Relaxed structures from a DFT study of S on O's site near the interface of amorphous Al2O3 on monolayer MoS2

They can include metastable forms and reference structures, such as a clean host or a free molecule. Learned potentials proposed many of the starting structures, and made any amorphous part.

A periodic cell (Al60H8Mo16O93S33), relaxed in r2SCAN+rVV10:
210
Lattice="12.6898 0 0 0 10.9897 0 0 0 19.6064" pbc="T T T"
S 8.3 4.413 1.438
S 11.486 4.413 1.443
S 0.381 7.169 1.417
S 3.561 7.163 1.443
S 6.711 7.168 1.448
S 9.882 7.173 1.427
S 8.297 9.915 1.446
S 0.348 1.682 1.54
S 3.552 1.673 1.466
S 6.714 1.671 1.453
S 9.891 1.669 1.458
S 1.949 4.407 1.483
S 5.126 4.415 1.453
S 1.988 9.914 1.473
S 5.135 9.915 1.461
S 11.449 9.919 1.462
Mo 11.462 0.745 3.036
Mo 1.969 0.761 3.028
Mo 5.135 0.756 3.02
Mo 8.299 0.754 3.008
Mo 3.548 3.502 3.026
Mo 6.718 3.504 3.009
Mo 9.891 3.514 3.002
Mo 5.134 6.244 3.012
Mo 8.302 6.247 2.988
Mo 1.966 6.257 2.99
Mo 11.478 6.258 2.98
Mo 0.364 8.995 2.988
Mo 3.562 8.984 3.017
Mo 6.723 8.997 3.012
Mo 9.881 8.997 3.005
Mo 0.362 3.522 3.054
S 0.379 7.171 4.527
S 9.885 7.162 4.538
S 1.951 9.89 4.543
S 0.369 1.672 4.599
S 3.556 1.669 4.578
S 6.722 1.675 4.574
S 9.881 1.685 4.564
S 1.964 4.445 4.586
S 5.139 4.416 4.577
S 8.306 4.426 4.563
S 11.456 4.458 4.56
S 3.547 7.155 4.571
S 6.728 7.161 4.565
S 5.139 9.91 4.577
S 8.305 9.912 4.573
S 11.473 9.892 4.575
H 2.002 10.694 6.6
H 8.157 7.321 6.848
H 8.83 1.479 6.945
O 11.554 3.321 7.229
S 11.594 6.464 7.195
H 3.269 2.316 7.313
O 2.311 2.659 7.371
O 2.3 10.967 7.481
O 9.332 1.514 7.762
O 4.79 2.107 7.806
O 8.372 7.179 7.781
O 10.521 9.307 7.801
O 12.361 0.63 7.853
O 0.81 8.933 7.942
Al 11.091 1.888 7.997
O 6.77 4.626 8.019
O 4.02 4.863 8.07
Al 1.31 1.381 8.235
O 1.224 5.325 8.178
Al 12.262 4.505 8.269
Al 0.9 7.146 8.334
O 2.786 7.62 8.35
Al 10.085 7.718 8.254
Al 12.053 9.887 8.302
Al 5.396 3.658 8.418
Al 2.435 4.106 8.42
Al 2.547 9.441 8.506
O 4.576 9.954 8.463
O 5.644 7.203 8.619
Al 5.218 0.669 8.714
Al 7.142 6.156 8.656
Al 4.022 6.469 8.792
O 6.881 1.116 9.172
O 0.529 2.864 9.218
Al 8.629 1.449 9.441
Al 5.543 8.787 9.408
O 2.259 1.141 9.716
O 10.691 1.94 9.756
O 11.592 4.699 9.912
O 10.118 7.227 9.918
O 0.231 7.295 10.003
O 2.808 3.798 10.11
O 12.07 9.957 10.095
O 9.334 0.015 10.223
O 5.387 3.488 10.222
O 6.894 9.383 10.306
O 2.181 9.69 10.28
O 7.613 6.244 10.361
O 4.847 0.653 10.499
O 3.765 6.195 10.544
Al 1.72 2.56 10.633
O 8.057 2.589 10.693
Al 11.802 3.05 10.723
Al 11.537 6.305 10.713
Al 11.081 0.267 10.818
Al 6.247 1.963 10.89
O 4.654 8.615 10.921
Al 0.587 8.827 10.934
Al 3.137 0.206 10.959
Al 4.098 4.503 11.145
Al 8.227 10.102 11.184
O 12.473 1.261 11.385
Al 8.975 7.155 11.364
Al 3.447 7.579 11.661
O 0.601 3.352 11.824
Al 6.881 5.639 11.835
Al 5.637 9.97 11.8
O 9.203 8.836 11.904
O 7.045 0.205 12.05
O 2.581 1.709 12.124
Al 8.862 3.14 12.123
O 10.604 3.44 12.096
O 10.243 6.146 12.068
O 1.779 7.926 12.138
O 12.581 5.733 12.279
O 5.357 5.023 12.359
O 12.085 8.464 12.371
O 3.935 10.422 12.433
O 10.599 10.848 12.548
O 2.926 4.412 12.645
O 5.866 2.321 12.658
O 7.731 4.335 12.73
O 7.787 6.816 12.798
Al 0.714 1.646 12.874
Al 1.042 4.492 13.116
Al 10.978 4.911 13.099
Al 10.595 9.151 13.115
Al 0.47 7.194 13.156
O 6.228 9.036 13.22
O 8.802 1.823 13.261
O 4.032 7.164 13.34
Al 3.219 2.737 13.631
O 1.377 0.073 13.691
Al 10.319 1.096 13.74
Al 7.073 1.27 13.666
Al 6.102 3.846 13.738
Al 3.122 10.846 13.872
Al 3.428 5.621 14.039
O 12.009 1.587 14.108
O 1.492 2.897 14.144
Al 8.144 5.74 14.155
O 1.596 5.916 14.163
Al 4.935 8.414 14.204
O 12.213 4.377 14.336
O 9.675 4.811 14.34
O 4.348 3.907 14.524
O 9.473 8.661 14.525
O 3.72 1.31 14.671
O 12.115 7.174 14.697
Al 7.515 9.159 14.805
O 6.96 10.919 14.846
O 6.869 2.636 14.868
O 6.583 5.275 14.854
O 3.669 9.522 14.928
O 11.709 9.777 14.894
Al 0.259 0.001 15.051
O 9.797 0.466 15.255
Al 12.617 2.862 15.408
O 6.049 8.263 15.539
Al 0.074 5.673 15.699
O 3.685 5.91 15.833
O 8.498 6.577 15.772
Al 10.152 7.16 15.808
Al 12.568 8.412 16
Al 9.937 4.374 16.075
O 1.179 9.66 16.13
Al 10.047 9.834 16.07
O 0.539 1.309 16.241
O 10.832 2.846 16.269
Al 4.438 4.364 16.297
Al 4.101 1.455 16.421
O 11.035 5.702 16.441
O 0.703 4.146 16.506
Al 2.899 9.549 16.51
O 8.266 9.646 16.477
Al 7.039 2.774 16.633
Al 7.12 5.529 16.64
O 0.995 7.037 16.646
Al 7.085 0.042 16.69
Al 9.873 1.427 16.725
O 3.376 3.028 16.84
O 8.362 4.146 16.817
O 10.936 8.391 16.798
O 5.75 1.336 16.915
O 5.928 4.113 17.097
Al 2.669 6.647 17.128
O 3.034 0.213 17.214
O 8.179 1.461 17.186
Al 5.595 8.102 17.231
O 3.661 8.175 17.339
O 10.589 0.022 17.52
Al 1.996 3.84 17.641
Al 1.384 0.802 17.671
O 6.347 6.674 17.718
O 5.969 9.812 17.731
H 11.377 10.861 18.078
O 2.683 5.304 18.205
H 5.446 10.249 18.412
O 1.536 2.37 18.557
O 0.349 10.805 18.625
H 0.614 10.04 19.136
H 0.985 2.369 19.364

A periodic cell (Al60H8Mo16O93S33, charge +1, net moment 1 μB), relaxed in r2SCAN+rVV10:
210
Lattice="12.6898 0 0 0 10.9897 0 0 0 19.6064" pbc="T T T"
S 4.515 1.026 1.497
S 7.692 1.032 1.5
S 10.864 1.04 1.519
S 2.943 3.796 1.492
S 6.108 3.783 1.483
S 9.282 3.782 1.497
S 12.444 3.796 1.514
S 4.518 6.537 1.486
S 7.693 6.526 1.489
S 10.863 6.539 1.504
S 1.348 6.555 1.51
S 2.928 9.279 1.52
S 6.099 9.275 1.498
S 9.28 9.284 1.496
S 12.45 9.27 1.547
S 1.358 1.022 1.552
Mo 4.527 2.868 3.046
Mo 6.098 5.613 3.045
Mo 7.691 8.365 3.044
Mo 2.947 0.117 3.081
Mo 6.102 0.117 3.057
Mo 9.274 0.12 3.065
Mo 12.442 0.124 3.084
Mo 1.361 2.885 3.058
Mo 7.691 2.872 3.051
Mo 10.863 2.875 3.073
Mo 2.941 5.627 3.051
Mo 9.274 5.607 3.057
Mo 12.462 5.629 3.064
Mo 1.35 8.365 3.09
Mo 4.523 8.357 3.064
Mo 10.852 8.369 3.074
S 4.529 1.044 4.621
S 7.683 1.042 4.611
S 10.85 1.048 4.633
S 1.344 1.059 4.609
S 2.954 3.799 4.6
S 6.102 3.784 4.608
S 9.269 3.781 4.623
S 12.47 3.793 4.61
S 1.36 6.528 4.633
S 4.525 6.526 4.617
S 7.678 6.531 4.597
S 10.865 6.53 4.585
S 2.946 9.273 4.641
S 6.11 9.275 4.616
S 9.256 9.279 4.62
S 12.438 9.284 4.641
H 1.81 10.91 6.577
H 7.93 7.348 6.797
H 8.535 1.429 6.918
O 11.236 3.485 7.205
S 11.273 6.619 7.174
H 3.026 2.484 7.311
O 2.055 2.821 7.354
O 2.061 0.137 7.483
O 9.049 1.626 7.708
O 10.296 9.498 7.744
O 12.115 0.8 7.815
O 4.513 2.277 7.781
O 8.092 7.366 7.755
Al 10.794 2.021 7.938
O 0.576 9.076 7.909
O 6.509 4.799 8
O 3.763 5.033 8.037
O 0.936 5.488 8.118
Al 1.054 1.546 8.21
Al 9.755 7.965 8.243
Al 12.048 4.547 8.291
Al 0.726 7.314 8.326
O 2.553 7.771 8.332
Al 11.832 10.056 8.27
Al 5.14 3.821 8.399
Al 2.184 4.282 8.384
O 4.312 10.108 8.443
Al 2.327 9.604 8.488
Al 6.883 6.322 8.649
O 5.395 7.374 8.607
Al 4.945 0.833 8.689
Al 3.793 6.626 8.782
O 6.606 1.275 9.136
O 0.258 3.054 9.164
Al 8.356 1.609 9.407
Al 5.286 8.954 9.403
O 1.958 1.317 9.708
O 10.4 2.11 9.7
O 11.31 4.869 9.871
O 9.852 7.412 9.875
O 12.637 7.451 9.936
O 2.525 3.983 10.077
O 11.81 10.125 10.058
O 9.055 0.17 10.193
O 5.107 3.655 10.198
O 1.916 9.857 10.247
O 7.348 6.413 10.348
O 6.634 9.541 10.301
O 4.559 0.829 10.466
O 3.502 6.36 10.522
Al 1.439 2.749 10.612
O 7.774 2.743 10.666
Al 11.485 3.206 10.717
Al 11.259 6.469 10.691
Al 10.795 0.416 10.791
Al 2.856 0.385 10.944
Al 5.963 2.124 10.873
O 4.383 8.78 10.908
Al 0.317 8.989 10.903
Al 3.819 4.667 11.131
Al 7.957 10.273 11.186
O 12.163 1.444 11.351
Al 8.692 7.331 11.351
Al 3.178 7.737 11.646
O 0.303 3.526 11.785
Al 6.599 5.81 11.819
Al 5.357 10.127 11.802
O 8.939 9.003 11.891
O 6.757 0.369 12.036
O 9.957 6.308 12.02
O 2.29 1.888 12.098
Al 8.559 3.305 12.103
O 10.299 3.615 12.069
O 1.497 8.074 12.086
O 12.293 5.905 12.239
O 5.072 5.195 12.339
O 11.808 8.63 12.328
O 3.652 10.6 12.415
O 10.309 0.025 12.519
O 5.576 2.489 12.636
O 2.635 4.581 12.619
O 7.436 4.502 12.713
Al 0.416 1.815 12.846
O 7.504 6.987 12.781
Al 0.744 4.661 13.088
Al 10.675 5.087 13.078
Al 0.187 7.36 13.127
Al 10.334 9.325 13.125
O 8.506 1.991 13.242
O 5.934 9.194 13.22
O 3.737 7.33 13.333
Al 2.919 2.906 13.612
O 1.082 0.244 13.655
Al 10.022 1.26 13.715
Al 6.776 1.441 13.655
Al 5.806 4.018 13.719
Al 2.827 0.025 13.855
Al 3.124 5.788 14.03
O 11.71 1.757 14.077
O 1.188 3.068 14.111
Al 7.837 5.92 14.15
O 1.299 6.087 14.131
Al 4.634 8.581 14.205
O 11.911 4.55 14.301
O 9.374 5.002 14.319
O 4.047 4.076 14.504
O 9.17 8.829 14.517
O 3.409 1.482 14.66
O 11.82 7.346 14.657
O 6.652 0.1 14.831
O 6.276 5.449 14.84
Al 7.208 9.327 14.8
O 11.41 9.941 14.832
O 6.57 2.811 14.851
O 3.368 9.696 14.918
Al 12.653 0.166 15.02
O 9.495 0.629 15.228
Al 12.31 3.031 15.379
O 5.743 8.429 15.539
Al 12.455 5.846 15.671
O 3.363 6.062 15.834
O 8.184 6.756 15.766
Al 9.836 7.34 15.794
Al 12.266 8.579 15.965
Al 9.631 4.55 16.053
O 0.871 9.828 16.085
Al 9.73 10.007 16.06
O 0.233 1.477 16.217
O 10.524 3.019 16.235
Al 4.139 4.524 16.275
Al 3.783 1.624 16.412
O 10.729 5.881 16.414
O 0.394 4.317 16.47
Al 2.583 9.721 16.498
O 7.952 9.819 16.47
Al 6.735 2.953 16.616
Al 6.812 5.711 16.635
O 0.684 7.207 16.619
Al 6.772 0.219 16.673
Al 9.563 1.6 16.694
O 3.065 3.201 16.836
O 8.058 4.325 16.801
O 10.639 8.571 16.769
O 5.436 1.513 16.899
O 5.624 4.29 17.086
Al 2.35 6.813 17.125
O 2.708 0.389 17.215
O 7.871 1.637 17.16
Al 5.283 8.278 17.231
O 3.345 8.344 17.328
O 10.267 0.196 17.5
Al 1.679 4.02 17.614
Al 1.052 0.982 17.671
O 6.044 6.855 17.725
O 5.644 9.999 17.717
H 11.076 0.051 18.035
O 2.325 5.482 18.223
H 5.074 10.476 18.331
O 1.178 2.566 18.552
O -0.001 10.961 18.568
H 0.184 10.262 19.199
H 0.572 2.681 19.299

A periodic cell (Al60H8Mo16O93S33, charge +1, net moment 1 μB), relaxed in r2SCAN+rVV10:
210
Lattice="12.6898 0 0 0 10.9897 0 0 0 19.6064" pbc="T T T"
S 6.441 1.586 1.435
S 9.622 1.583 1.431
S 8.022 4.334 1.421
S 11.218 4.33 1.428
S 0.117 7.086 1.441
S 6.429 7.081 1.448
S 9.609 7.087 1.418
S 8.025 9.823 1.431
S 11.205 9.828 1.442
S 0.099 1.604 1.504
S 3.29 1.585 1.466
S 1.682 4.344 1.49
S 4.85 4.338 1.452
S 3.276 7.08 1.474
S 1.722 9.813 1.497
S 4.857 9.819 1.464
Mo 1.702 0.675 3.021
Mo 4.873 0.668 3.014
Mo 8.03 0.668 2.984
Mo 11.201 0.665 3.004
Mo 0.09 3.435 3.041
Mo 3.279 3.418 3.026
Mo 6.447 3.418 2.997
Mo 9.619 3.428 2.978
Mo 1.689 6.17 3.033
Mo 4.862 6.16 3.023
Mo 8.026 6.163 2.982
Mo 11.198 6.167 2.975
Mo 0.09 8.913 3.012
Mo 3.293 8.9 3.044
Mo 6.453 8.91 3.009
Mo 9.616 8.917 2.988
S 9.611 1.597 4.53
S 8.037 4.336 4.545
S 11.174 4.359 4.545
S 0.062 7.077 4.543
S 9.611 7.081 4.525
S 0.098 1.587 4.577
S 3.295 1.581 4.567
S 6.463 1.589 4.559
S 1.688 4.337 4.591
S 4.875 4.324 4.577
S 3.285 7.07 4.597
S 6.462 7.077 4.567
S 1.683 9.823 4.562
S 4.884 9.832 4.584
S 8.04 9.833 4.556
S 11.191 9.832 4.559
H 2.046 10.662 6.595
H 8.244 7.342 6.828
H 8.93 1.438 6.923
O 11.663 3.312 7.212
S 11.671 6.453 7.176
H 3.39 2.321 7.305
O 2.424 2.666 7.357
O 2.394 10.956 7.451
O 9.425 1.503 7.743
O 12.47 0.633 7.837
O 4.882 2.119 7.79
O 8.459 7.21 7.763
O 10.643 9.329 7.758
O 0.919 8.914 7.919
Al 11.177 1.874 7.976
O 6.886 4.635 8.002
O 4.148 4.88 8.052
O 1.333 5.32 8.149
Al 1.425 1.378 8.209
Al 10.144 7.778 8.238
Al 12.466 4.368 8.312
Al 1.055 7.145 8.348
Al 12.176 9.89 8.289
Al 5.518 3.66 8.407
Al 2.583 4.116 8.393
O 2.901 7.617 8.353
Al 2.67 9.448 8.499
O 4.66 9.957 8.464
Al 7.245 6.164 8.647
O 5.755 7.218 8.614
Al 5.307 0.678 8.704
Al 4.147 6.475 8.796
O 6.97 1.116 9.15
O 0.631 2.873 9.184
Al 8.716 1.446 9.425
Al 5.641 8.797 9.413
O 2.346 1.147 9.7
O 10.78 1.946 9.732
O 11.695 4.702 9.876
O 10.223 7.222 9.873
O 0.325 7.288 9.977
O 2.907 3.804 10.087
O 12.167 9.952 10.077
O 9.423 0.009 10.204
O 5.488 3.497 10.208
O 7.713 6.242 10.35
O 6.992 9.382 10.311
O 2.273 9.696 10.264
O 4.931 0.673 10.482
O 3.866 6.192 10.536
Al 1.819 2.57 10.619
O 8.144 2.578 10.685
Al 11.866 3.039 10.737
Al 11.636 6.301 10.702
Al 11.165 0.253 10.807
Al 6.331 1.964 10.885
O 4.746 8.613 10.921
Al 0.684 8.826 10.926
Al 3.23 0.213 10.952
Al 4.193 4.5 11.141
Al 8.326 10.103 11.19
Al 9.063 7.153 11.349
O 12.543 1.267 11.369
Al 3.546 7.568 11.662
O 0.684 3.355 11.794
Al 6.971 5.635 11.824
Al 5.731 9.955 11.816
O 9.31 8.828 11.886
O 10.333 6.141 12.029
O 7.133 0.195 12.055
O 2.659 1.708 12.107
Al 8.936 3.137 12.119
O 10.677 3.45 12.083
O 1.871 7.917 12.115
O 12.667 5.731 12.256
O 12.178 8.458 12.348
O 5.444 5.023 12.352
O 4.029 10.431 12.427
O 10.676 10.842 12.533
O 5.946 2.319 12.649
O 3.012 4.403 12.631
O 7.81 4.331 12.724
O 7.878 6.814 12.783
Al 0.796 1.639 12.859
Al 1.122 4.486 13.101
Al 11.054 4.922 13.09
Al 0.563 7.187 13.141
Al 10.696 9.148 13.124
O 6.308 9.019 13.234
O 8.881 1.822 13.258
O 4.113 7.153 13.344
Al 3.297 2.731 13.624
O 1.457 0.065 13.675
Al 10.395 1.087 13.729
Al 7.149 1.268 13.667
Al 6.179 3.847 13.734
Al 3.202 10.839 13.866
Al 3.504 5.611 14.042
O 12.085 1.581 14.087
O 1.565 2.892 14.122
O 1.677 5.91 14.145
Al 8.212 5.75 14.154
Al 5.008 8.402 14.217
O 12.288 4.377 14.316
O 9.751 4.835 14.328
O 4.42 3.902 14.523
O 9.546 8.657 14.524
O 3.786 1.306 14.671
O 12.199 7.169 14.672
O 6.653 5.278 14.846
Al 7.582 9.156 14.812
O 7.029 10.917 14.847
O 6.943 2.636 14.863
O 3.728 9.509 14.924
O 11.79 9.764 14.851
Al 0.328 0 15.03
O 9.874 0.456 15.244
Al 12.684 2.86 15.391
O 6.115 8.263 15.553
Al 0.142 5.67 15.687
O 3.744 5.893 15.843
O 8.557 6.583 15.774
Al 10.21 7.165 15.81
Al 12.639 8.405 15.972
Al 10.005 4.378 16.062
Al 10.109 9.834 16.07
O 0.605 1.306 16.221
O 10.897 2.847 16.244
O 1.232 9.669 16.152
Al 4.499 4.349 16.3
Al 4.158 1.448 16.425
O 11.104 5.708 16.428
O 0.766 4.141 16.49
Al 2.961 9.539 16.51
O 8.333 9.645 16.48
Al 7.106 2.773 16.627
Al 7.183 5.529 16.638
O 1.064 7.036 16.632
Al 7.148 0.041 16.691
Al 9.935 1.431 16.708
O 8.431 4.147 16.806
O 11.015 8.397 16.784
O 5.811 1.333 16.911
O 3.432 3.018 16.854
O 5.994 4.11 17.093
Al 2.73 6.634 17.137
O 3.09 0.205 17.218
O 8.244 1.461 17.176
Al 5.66 8.1 17.244
O 3.723 8.167 17.344
O 10.651 0.03 17.512
Al 2.042 3.828 17.644
Al 1.426 0.778 17.659
O 6.415 6.67 17.726
O 6.035 9.812 17.744
H 11.441 10.891 18.073
O 2.715 5.295 18.223
H 5.479 10.266 18.387
O 1.546 2.355 18.553
O 0.394 10.814 18.663
H 0.554 9.897 18.887
H 0.947 2.373 19.321

A periodic cell (Al60H8Mo16O93S33, charge +2), relaxed in r2SCAN+rVV10:
210
Lattice="12.6898 0 0 0 10.9897 0 0 0 19.6064" pbc="T T T"
S 5.177 6.67 1.547
S 2 1.156 1.617
S 5.17 1.162 1.553
S 8.351 1.174 1.572
S 11.52 1.181 1.594
S 0.413 3.936 1.579
S 3.596 3.93 1.552
S 6.769 3.921 1.551
S 9.94 3.929 1.583
S 1.996 6.688 1.578
S 8.356 6.662 1.575
S 0.395 9.407 1.629
S 3.577 9.409 1.579
S 6.763 9.408 1.565
S 9.944 9.42 1.59
S 11.515 6.687 1.65
Mo 3.599 0.253 3.136
Mo 6.754 0.254 3.12
Mo 9.925 0.263 3.144
Mo 2.018 3.019 3.123
Mo 5.181 3.003 3.106
Mo 8.347 3.01 3.129
Mo 6.75 5.748 3.116
Mo 3.598 5.765 3.112
Mo 5.179 8.491 3.123
Mo 8.346 8.503 3.127
Mo 0.409 0.262 3.158
Mo 11.522 3.019 3.15
Mo 9.913 5.733 3.167
Mo 0.45 5.752 3.157
Mo 1.998 8.501 3.159
Mo 11.508 8.536 3.197
S 2.007 1.195 4.674
S 5.178 1.177 4.677
S 8.325 1.18 4.682
S 11.509 1.191 4.706
S 0.452 3.92 4.682
S 3.612 3.937 4.659
S 6.747 3.917 4.676
S 9.921 3.904 4.712
S 2.034 6.669 4.706
S 5.176 6.664 4.68
S 8.312 6.668 4.679
S 11.528 6.66 4.703
S 0.424 9.44 4.73
S 3.605 9.407 4.694
S 6.754 9.415 4.684
S 9.892 9.438 4.714
H 2.567 10.829 6.557
S 11.623 6.436 6.722
H 8.541 7.47 6.812
H 9.266 1.409 6.902
O 11.987 3.413 7.21
H 3.808 2.45 7.312
O 2.823 2.779 7.34
O 2.81 0.066 7.463
O 9.798 1.555 7.692
O 11.111 9.424 7.67
O 0.202 0.733 7.797
O 5.26 2.232 7.764
O 8.761 7.431 7.759
Al 11.543 1.928 7.91
O 1.347 8.954 7.857
O 7.257 4.762 7.988
O 4.514 4.998 8.007
O 1.614 5.461 8.036
Al 1.836 1.484 8.188
Al 10.44 7.963 8.178
Al 12.632 9.98 8.238
Al 2.933 4.258 8.341
Al 0.167 4.374 8.32
Al 5.894 3.771 8.383
Al 1.603 7.26 8.387
O 3.364 7.718 8.35
O 5.069 10.059 8.429
Al 3.135 9.559 8.475
Al 7.64 6.281 8.637
O 6.167 7.337 8.599
Al 5.701 0.79 8.675
Al 4.599 6.567 8.79
O 7.36 1.229 9.109
O 1.047 2.984 9.14
Al 9.106 1.546 9.391
Al 6.057 8.914 9.396
O 2.748 1.274 9.684
O 11.173 2.041 9.677
O 12.077 4.804 9.824
O 10.636 7.305 9.758
O 0.713 7.386 9.902
O 3.262 3.979 10.041
O 12.577 10.054 10.021
O 9.816 0.103 10.157
O 5.849 3.596 10.178
O 2.67 9.811 10.214
O 8.12 6.351 10.327
O 7.406 9.488 10.292
O 5.328 0.775 10.452
O 4.281 6.309 10.516
Al 2.228 2.704 10.596
O 8.533 2.682 10.65
Al 12.235 3.125 10.726
Al 12.03 6.4 10.651
Al 11.556 0.345 10.764
Al 3.627 0.334 10.935
Al 6.721 2.073 10.861
O 5.145 8.736 10.893
Al 1.083 8.937 10.891
Al 4.578 4.615 11.121
Al 8.732 10.214 11.179
O 0.23 1.375 11.335
Al 9.459 7.265 11.305
Al 3.957 7.684 11.644
O 1.065 3.465 11.753
Al 7.367 5.757 11.805
O 9.736 8.929 11.831
Al 6.127 10.072 11.802
O 7.53 0.308 12.03
O 11.055 3.568 12.047
O 10.73 6.25 11.954
O 3.058 1.837 12.074
Al 9.315 3.249 12.09
O 2.267 8.015 12.051
O 0.37 5.847 12.201
O 5.838 5.14 12.318
O 12.58 8.574 12.296
O 4.416 10.548 12.405
O 11.054 10.954 12.491
O 6.34 2.434 12.62
O 3.399 4.519 12.596
O 8.199 4.449 12.696
O 8.282 6.937 12.75
Al 1.183 1.752 12.827
Al 11.437 5.047 13.05
Al 1.505 4.601 13.064
Al 0.958 7.298 13.098
Al 11.107 9.265 13.107
O 9.271 1.938 13.23
O 6.695 9.133 13.216
O 4.502 7.274 13.326
O 1.851 0.19 13.643
Al 7.54 1.389 13.647
Al 3.684 2.853 13.602
Al 10.785 1.197 13.696
Al 6.571 3.969 13.706
Al 3.595 10.961 13.849
Al 3.885 5.732 14.021
O 12.473 1.698 14.052
O 1.948 3.012 14.084
Al 8.595 5.887 14.136
O 2.063 6.03 14.098
Al 5.394 8.524 14.206
O 12.672 4.499 14.268
O 10.14 4.984 14.291
O 4.807 4.029 14.489
O 9.931 8.783 14.492
O 4.174 1.432 14.649
O 12.586 7.291 14.62
O 7.414 0.048 14.822
O 7.332 2.761 14.835
O 7.035 5.407 14.818
Al 7.969 9.276 14.798
O 12.187 9.881 14.789
O 4.115 9.634 14.908
Al 0.722 0.122 15.005
O 10.266 0.572 15.213
Al 0.379 2.983 15.356
O 6.502 8.384 15.539
Al 0.525 5.797 15.646
O 4.117 6.009 15.825
O 8.935 6.72 15.752
Al 10.591 7.292 15.78
Al 0.339 8.527 15.926
Al 10.393 4.506 16.025
Al 10.491 9.957 16.047
O 1.614 9.797 16.118
O 0.992 1.434 16.198
O 11.284 2.973 16.2
Al 4.897 4.473 16.265
Al 4.544 1.579 16.406
O 1.154 4.27 16.441
O 11.491 5.836 16.39
Al 3.34 9.673 16.494
O 8.72 9.771 16.461
Al 7.499 2.905 16.599
Al 7.569 5.664 16.62
O 1.447 7.163 16.584
Al 7.535 0.171 16.665
Al 10.328 1.556 16.672
O 11.408 8.526 16.741
O 3.82 3.156 16.828
O 8.82 4.28 16.771
O 6.199 1.466 16.888
O 8.637 1.59 17.141
O 6.386 4.241 17.067
Al 3.106 6.764 17.116
O 3.469 0.343 17.201
Al 6.042 8.229 17.23
O 4.101 8.296 17.324
O 11.05 0.157 17.477
Al 2.427 3.976 17.602
Al 1.808 0.93 17.651
O 6.801 6.803 17.716
O 6.41 9.951 17.713
H 11.833 0.031 18.049
O 3.058 5.442 18.221
H 5.838 10.43 18.321
O 1.921 2.52 18.535
O 0.799 10.963 18.665
H 0.947 10.057 18.938
H 1.358 2.602 19.315
